Relaxed structures: P-421c Pd4Se(001) on C2/c Bi2Ti4O11(100)

4 cells of Pd4Se(001) on 2 of Bi2Ti4O11(100), with [1-10] along [010]; the film is strained by +2.3% and +0.5% in the plane and −1.6% along its normal. The learned potential PET-MAD placed the film on the substrate, for up to three pairs of terminations. DFT then relaxed up to 6 Å on each side of the interface, with the rest of the substrate held and the rest of the film rigid, and the same atoms of each slab alone.

The interface (24 Bi, 132 O, 80 Pd, 20 Se and 48 Ti atoms), relaxed in r2SCAN+rVV10:
304
Lattice="7.6026 0 0 0 14.9409 0 0 0 51.2" pbc="T T F"
O 0.897 12.089 6.651
O 4.698 12.089 6.651
Bi 2.529 13.514 6.765
Bi 6.33 13.514 6.765
O 0.992 0.028 7.442
O 4.793 0.028 7.442
O 2.89 9.566 7.871
O 6.692 9.566 7.871
Bi 0.699 11.033 8.462
Bi 4.5 11.033 8.462
O 2.816 12.539 8.63
O 6.617 12.539 8.63
O 0.941 7.75 9.052
O 4.742 7.75 9.052
Ti 2.821 8.238 9.132
Ti 6.622 8.238 9.132
Ti 0.943 0.494 9.205
Ti 4.745 0.494 9.205
O 2.855 0.276 9.362
O 6.657 0.276 9.362
O 2.841 6.326 9.957
O 6.643 6.326 9.957
O 0.959 2.046 10.22
O 4.76 2.046 10.22
O 0.952 13.799 10.196
O 4.753 13.799 10.196
Ti 0.947 6.221 10.475
Ti 4.748 6.221 10.475
Ti 2.845 13.602 10.529
Ti 6.646 13.602 10.529
O 2.845 9.29 10.554
O 6.646 9.29 10.554
O 0.912 4.558 11.233
O 4.714 4.558 11.233
O 2.929 11.907 11.257
O 6.731 11.907 11.257
Ti 0.952 2.815 11.832
Ti 4.753 2.815 11.832
O 0.939 7.163 11.971
O 4.741 7.163 11.971
Ti 2.844 10.309 12.09
Ti 6.645 10.309 12.09
O 2.853 14.481 12.09
O 6.654 14.481 12.09
O 2.848 2.563 12.267
O 6.649 2.563 12.267
O 0.956 10.121 12.431
O 4.757 10.121 12.431
O 0.937 1.188 13.27
O 4.739 1.188 13.27
O 2.864 8.659 13.27
O 6.665 8.659 13.27
Ti 2.821 0.916 13.379
Ti 6.622 0.916 13.379
Ti 0.98 8.387 13.379
Ti 4.782 8.387 13.379
Bi 3.107 5.431 13.834
Bi 6.908 5.431 13.834
Bi 0.695 12.902 13.834
Bi 4.496 12.902 13.834
O 0.98 3.974 13.923
O 4.781 3.974 13.923
O 2.821 11.444 13.923
O 6.623 11.444 13.923
O 0.902 6.822 14.604
O 4.704 6.822 14.604
O 2.899 14.292 14.604
O 6.7 14.292 14.604
O 2.803 1.829 15.174
O 6.604 1.829 15.174
O 0.998 9.3 15.174
O 4.8 9.3 15.174
Bi 1.206 3.22 15.944
Bi 5.007 3.22 15.944
O 2.881 4.677 15.855
O 6.682 4.677 15.855
Bi 2.595 10.691 15.944
Bi 6.397 10.691 15.944
O 0.921 12.148 15.855
O 4.722 12.148 15.855
Ti 2.881 0.265 16.399
Ti 6.682 0.265 16.399
Ti 0.92 7.735 16.399
Ti 4.722 7.735 16.399
O 2.838 7.463 16.508
O 6.639 7.463 16.508
O 0.963 14.934 16.508
O 4.765 14.934 16.508
O 0.942 5.995 17.378
O 4.744 5.995 17.378
O 2.859 13.466 17.378
O 6.66 13.466 17.378
Ti 2.851 5.801 17.743
Ti 6.653 5.801 17.743
Ti 0.95 13.271 17.743
Ti 4.751 13.271 17.743
O 2.848 1.547 17.757
O 6.65 1.547 17.757
O 0.953 9.018 17.757
O 4.754 9.018 17.757
O 2.763 4.129 18.534
O 6.564 4.129 18.534
O 1.038 11.599 18.534
O 4.84 11.599 18.534
Ti 2.851 2.457 19.325
Ti 6.653 2.457 19.325
O 2.848 6.71 19.31
O 6.65 6.71 19.31
Ti 0.95 9.927 19.325
Ti 4.751 9.927 19.325
O 0.953 14.181 19.31
O 4.754 14.181 19.31
O 0.942 2.263 19.689
O 4.744 2.263 19.689
O 2.859 9.733 19.689
O 6.66 9.733 19.689
O 2.838 0.794 20.559
O 6.639 0.794 20.559
O 0.963 8.265 20.559
O 4.765 8.265 20.559
Ti 0.92 0.523 20.668
Ti 4.722 0.523 20.668
Ti 2.881 7.993 20.668
Ti 6.682 7.993 20.668
Bi 1.206 5.038 21.123
Bi 5.007 5.038 21.123
Bi 2.595 12.508 21.123
Bi 6.397 12.508 21.123
O 2.881 3.58 21.213
O 6.682 3.58 21.213
O 0.921 11.051 21.213
O 4.722 11.051 21.213
O 2.803 6.428 21.893
O 6.604 6.428 21.893
O 0.998 13.899 21.893
O 4.8 13.899 21.893
O 0.902 1.436 22.463
O 4.704 1.436 22.463
O 2.899 8.906 22.463
O 6.7 8.906 22.463
O 0.98 4.284 23.144
O 4.781 4.284 23.144
O 2.821 11.754 23.144
O 6.623 11.754 23.144
Bi 3.107 2.826 23.233
Bi 6.908 2.826 23.233
Bi 0.695 10.297 23.233
Bi 4.496 10.297 23.233
Ti 2.821 7.341 23.688
Ti 6.622 7.341 23.688
Ti 0.98 14.812 23.688
Ti 4.782 14.812 23.688
O 0.934 7.087 23.759
O 4.736 7.098 23.759
O 2.858 14.538 23.873
O 6.65 14.542 23.877
O 2.84 5.617 24.642
O 6.638 5.618 24.641
O 0.946 13.094 24.725
O 4.75 13.148 24.807
O 4.74 1.298 24.935
O 0.948 1.162 25.036
Ti 0.947 5.42 24.958
Ti 4.749 5.426 24.98
O 2.837 8.555 25.107
O 6.644 8.553 25.108
Ti 2.831 12.884 25.199
Ti 6.655 12.884 25.205
O 0.861 3.767 25.682
O 4.669 3.839 25.824
O 6.652 11.148 25.822
O 2.871 11.15 25.82
Ti 4.778 2.122 26.534
O 0.929 6.389 26.532
O 4.73 6.448 26.522
Ti 0.963 2.157 26.554
Ti 2.827 9.495 26.602
Ti 6.627 9.492 26.604
O 2.751 13.669 26.818
O 6.761 13.664 26.827
O 2.855 1.915 26.886
O 6.661 1.897 26.88
O 0.922 9.385 27.107
O 4.727 9.393 27.122
O 4.768 0.435 27.56
Ti 2.889 0.249 27.833
Ti 6.651 0.241 27.848
O 0.967 0.621 27.945
Ti 0.95 7.487 27.942
Ti 4.743 7.502 27.955
O 2.814 7.994 28.019
O 6.626 7.979 28.028
O 0.942 3.317 28.265
O 4.755 3.148 28.453
Bi 3.129 4.632 28.505
Bi 6.893 4.706 28.612
O 0.849 6.161 29.201
O 4.601 6.177 29.209
O 3.133 0.615 29.615
O 6.447 0.601 29.637
Bi 1.025 2.104 30.133
Bi 4.804 1.902 30.338
O 2.731 3.568 30.32
O 6.897 3.523 30.387
Se 4.926 11.673 31.732
Se 1.229 7.803 31.778
Se 1.309 14.469 31.927
Se 4.708 4.81 32.121
Pd 2.348 4.208 32.379
Pd 3.644 0.055 32.492
Pd 6.547 0.741 32.608
Pd 7.168 3.689 32.571
Pd 3.441 6.96 32.718
Pd 6.63 8.415 32.703
Pd 7.139 11.089 32.701
Pd 2.661 12.359 32.696
Pd 1.522 1.656 33.38
Pd 4.556 2.677 33.444
Pd 0.845 6.29 33.599
Pd 1.778 9.207 33.644
Pd 4.37 10.201 33.57
Pd 5.321 13.101 33.626
Pd 5.808 5.806 33.917
Pd 0.381 13.667 33.915
Se 4.952 0.481 34.527
Se 1.121 3.917 34.457
Se 4.919 8.009 34.482
Se 1.169 11.425 34.517
Pd 3.486 4.554 35.259
Pd 2.618 14.814 35.298
Pd 7.209 0.931 35.411
Pd 6.44 3.568 35.378
Pd 2.742 7.247 35.446
Pd 7.242 8.307 35.396
Pd 6.455 11.032 35.404
Pd 3.385 12.112 35.427
Pd 1.682 2.599 36.429
Pd 0.641 5.559 36.353
Pd 4.379 9.324 36.447
Pd 5.476 13.807 36.391
Pd 4.362 1.843 36.455
Pd 5.452 6.368 36.53
Pd 1.699 10.054 36.456
Pd 0.623 13.004 36.517
Se 1.139 0.348 37.295
Se 4.94 4.083 37.295
Se 1.139 7.819 37.295
Se 4.94 11.554 37.295
Pd 6.457 0.87 38.166
Pd 7.221 3.567 38.164
Pd 2.655 4.606 38.166
Pd 3.419 7.302 38.164
Pd 6.457 8.341 38.166
Pd 7.221 11.038 38.164
Pd 2.655 12.076 38.166
Pd 3.419 14.773 38.164
Pd 1.671 1.84 39.226
Pd 4.4 2.594 39.226
Pd 5.472 5.575 39.226
Pd 0.599 6.329 39.226
Pd 1.671 9.31 39.226
Pd 4.4 10.064 39.226
Pd 5.472 13.046 39.226
Pd 0.599 13.8 39.226
Se 4.938 0.349 40.06
Se 1.137 4.084 40.06
Se 4.938 7.819 40.06
Se 1.137 11.555 40.06
Pd 7.243 0.863 40.958
Pd 6.434 3.574 40.958
Pd 3.441 4.598 40.958
Pd 2.633 7.309 40.958
Pd 7.243 8.333 40.958
Pd 6.434 11.045 40.958
Pd 3.441 12.069 40.958
Pd 2.633 14.78 40.958
Pd 4.427 1.803 41.961
Pd 1.647 2.634 41.96
Pd 0.625 5.538 41.961
Pd 5.448 6.369 41.96
Pd 4.427 9.274 41.961
Pd 1.647 10.105 41.96
Pd 0.625 13.009 41.961
Pd 5.448 13.84 41.96
Se 1.141 0.347 42.968
Se 4.942 4.083 42.968
Se 1.141 7.818 42.968
Se 4.942 11.553 42.968
Pd 6.463 0.838 43.755
Pd 7.227 3.601 43.76
Pd 2.662 4.573 43.755
Pd 3.426 7.336 43.76
Pd 6.463 8.308 43.755
Pd 7.227 11.071 43.76
Pd 2.662 12.043 43.755
Pd 3.426 14.806 43.76
Pd 1.687 2.066 44.576
Pd 4.401 2.368 44.581
Pd 5.489 5.801 44.576
Pd 0.6 6.103 44.581
Pd 1.687 9.536 44.576
Pd 4.401 9.838 44.581
Pd 5.489 13.271 44.576
Pd 0.6 13.573 44.581

The strained slab of P-421c Pd4Se(001) alone (80 Pd and 20 Se atoms), relaxed in r2SCAN+rVV10:
100
Lattice="7.6026 0 0 0 14.9409 0 0 0 25.92" pbc="T T F"
Se 1.119 0.363 6.578
Se 4.924 4.091 6.578
Se 1.119 7.833 6.578
Se 4.924 11.561 6.578
Pd 6.496 0.889 7.513
Pd 7.148 3.556 7.514
Pd 2.699 4.624 7.513
Pd 3.343 7.292 7.514
Pd 6.495 8.358 7.513
Pd 7.147 11.025 7.514
Pd 2.699 12.094 7.513
Pd 3.343 14.763 7.514
Pd 1.644 1.85 8.418
Pd 4.4 2.597 8.414
Pd 5.445 5.585 8.416
Pd 0.598 6.332 8.411
Pd 1.644 9.32 8.418
Pd 4.399 10.066 8.413
Pd 5.446 13.055 8.415
Pd 0.598 13.803 8.41
Se 4.92 0.355 9.312
Se 1.12 4.093 9.312
Se 4.919 7.826 9.312
Se 1.12 11.564 9.312
Pd 7.223 0.88 10.209
Pd 6.42 3.564 10.21
Pd 3.422 4.616 10.21
Pd 2.617 7.3 10.21
Pd 7.222 8.351 10.209
Pd 6.419 11.036 10.21
Pd 3.422 12.086 10.209
Pd 2.618 14.77 10.21
Pd 4.372 1.831 11.228
Pd 1.662 2.619 11.23
Pd 0.571 5.566 11.228
Pd 5.463 6.354 11.23
Pd 4.372 9.301 11.228
Pd 1.661 10.089 11.23
Pd 0.571 13.036 11.228
Pd 5.463 13.824 11.23
Se 1.117 0.356 12.102
Se 4.919 4.091 12.102
Se 1.117 7.826 12.102
Se 4.919 11.562 12.102
Pd 6.435 0.878 12.973
Pd 7.199 3.575 12.971
Pd 2.634 4.613 12.973
Pd 3.398 7.31 12.971
Pd 6.435 8.348 12.973
Pd 7.199 11.045 12.971
Pd 2.634 12.084 12.973
Pd 3.398 14.78 12.971
Pd 1.649 1.848 14.033
Pd 4.379 2.602 14.033
Pd 5.45 5.583 14.033
Pd 0.577 6.337 14.033
Pd 1.649 9.318 14.033
Pd 4.379 10.072 14.033
Pd 5.45 13.053 14.033
Pd 0.577 13.807 14.033
Se 4.916 0.357 14.867
Se 1.115 4.092 14.867
Se 4.916 7.827 14.867
Se 1.115 11.562 14.867
Pd 7.221 0.871 15.765
Pd 6.413 3.582 15.765
Pd 3.42 4.606 15.765
Pd 2.611 7.317 15.765
Pd 7.221 8.341 15.765
Pd 6.413 11.052 15.765
Pd 3.42 12.076 15.765
Pd 2.611 14.788 15.765
Pd 4.405 1.811 16.768
Pd 1.625 2.642 16.767
Pd 0.604 5.546 16.768
Pd 5.426 6.377 16.767
Pd 4.405 9.281 16.768
Pd 1.625 10.112 16.767
Pd 0.604 13.016 16.768
Pd 5.426 13.848 16.767
Se 1.12 0.355 17.776
Se 4.921 4.09 17.776
Se 1.12 7.826 17.776
Se 4.921 11.561 17.776
Pd 6.442 0.845 18.563
Pd 7.205 3.608 18.567
Pd 2.64 4.58 18.563
Pd 3.404 7.344 18.567
Pd 6.442 8.316 18.563
Pd 7.205 11.079 18.567
Pd 2.64 12.051 18.563
Pd 3.404 14.814 18.567
Pd 1.666 2.074 19.383
Pd 4.38 2.376 19.389
Pd 5.467 5.809 19.383
Pd 0.578 6.111 19.389
Pd 1.666 9.544 19.383
Pd 4.38 9.846 19.389
Pd 5.467 13.279 19.383
Pd 0.578 13.581 19.389
